Computed properties of Ni2AgAuSe8 (C2/m)

Ni2AgAuSe8 was built from NiAuTe4 (P2/m; itself a constructed crystal) by replacing 50% of the Au by Cu in an ordered pattern, then replacing Te by Se, then replacing Cu by Ag.

How was it computed?
Structure relaxed by r2SCAN in the program VASP. Relaxed separately: PBEsol (GPAW) and the machine-learned potential PET-OMat-S.

Computing times, on virtual CPUs of a shared Intel Xeon server
Method | k-points | One run
r2SCAN (VASP) | 6×6×6 | not given
r2SCAN (GPAW) | 6×6×6 | 22 min on 8 CPUs
PBEsol (GPAW) | 6×6×6 | 7.7 min on 8 CPUs
PET-OMat-S | n/a | under 1 s on 1 CPU
PBEsol+DMFT (w2dynamics) | 6×6×6 | not given
One run is the wall time to compute the 12-atom cell from scratch, at fixed geometry with those k-points, plus any analysis of its bands, orbitals and charges, which differs between methods. DMFT's k-points and times are for primitive cells, which can have fewer atoms, and one run covers its bands and all the iterations of its loop.

The properties listed below are for a state with no moment on Ni. The density of states is a broadened average over interpolated bands, and can be 20% or more from the value at the Fermi level itself.

What does the calculation predict?
Formation energy (eV/atom): r2SCAN gives −0.163, PBEsol gives −0.166, PET-OMat-S gives −0.141
Volume per atom (Å³): r2SCAN gives 21.15, PBEsol gives 19.50, PET-OMat-S gives 21.74
Bulk modulus (GPa): PET-OMat-S gives 30
Density of states within 0.4 eV of E_F (states/eV per atom): r2SCAN gives 0.45, PBEsol gives 0.47

It has no band gap in r2SCAN, and the states at the Fermi level are mainly Se p and Ni d. Dynamical mean-field theory (PBEsol+DMFT in w2dynamics; U = 8.5 eV and J = 0.93 eV on Ni d; a static U of 3 eV on Se p) describes the paramagnet at 600 K. Such results depend on U and J, and some true Mott insulators stay metals. The paramagnet is a Fermi liquid. It has a mass enhancement of 1.2 and no large unscreened d moment.

What is known of its stability?
At 0 K, PET-OMat-S finds no imaginary vibration in a supercell of 48 atoms.

Where are the atoms?
The crystal is monoclinic (C2/m). Its primitive cell in POSCAR format:
Ni2AgAuSe8
1.0
-4.8365 3.7053 -0.1342
4.8365 3.7053 0.1342
-0.0321 -3.7053 -7.0837
Ni Se Ag Au
2 8 1 1
Direct
0 0 0
0.5 0.5 0
0.5429 0.7569 0.3093
0.0524 0.2663 0.3093
0.4571 0.2431 0.6907
0.9476 0.7337 0.6907
0.0501 0.3476 0.8978
0.5516 0.8496 0.9012
0.4484 0.1504 0.0988
0.9499 0.6524 0.1022
0 0 0.5
0.5 0.5 0.5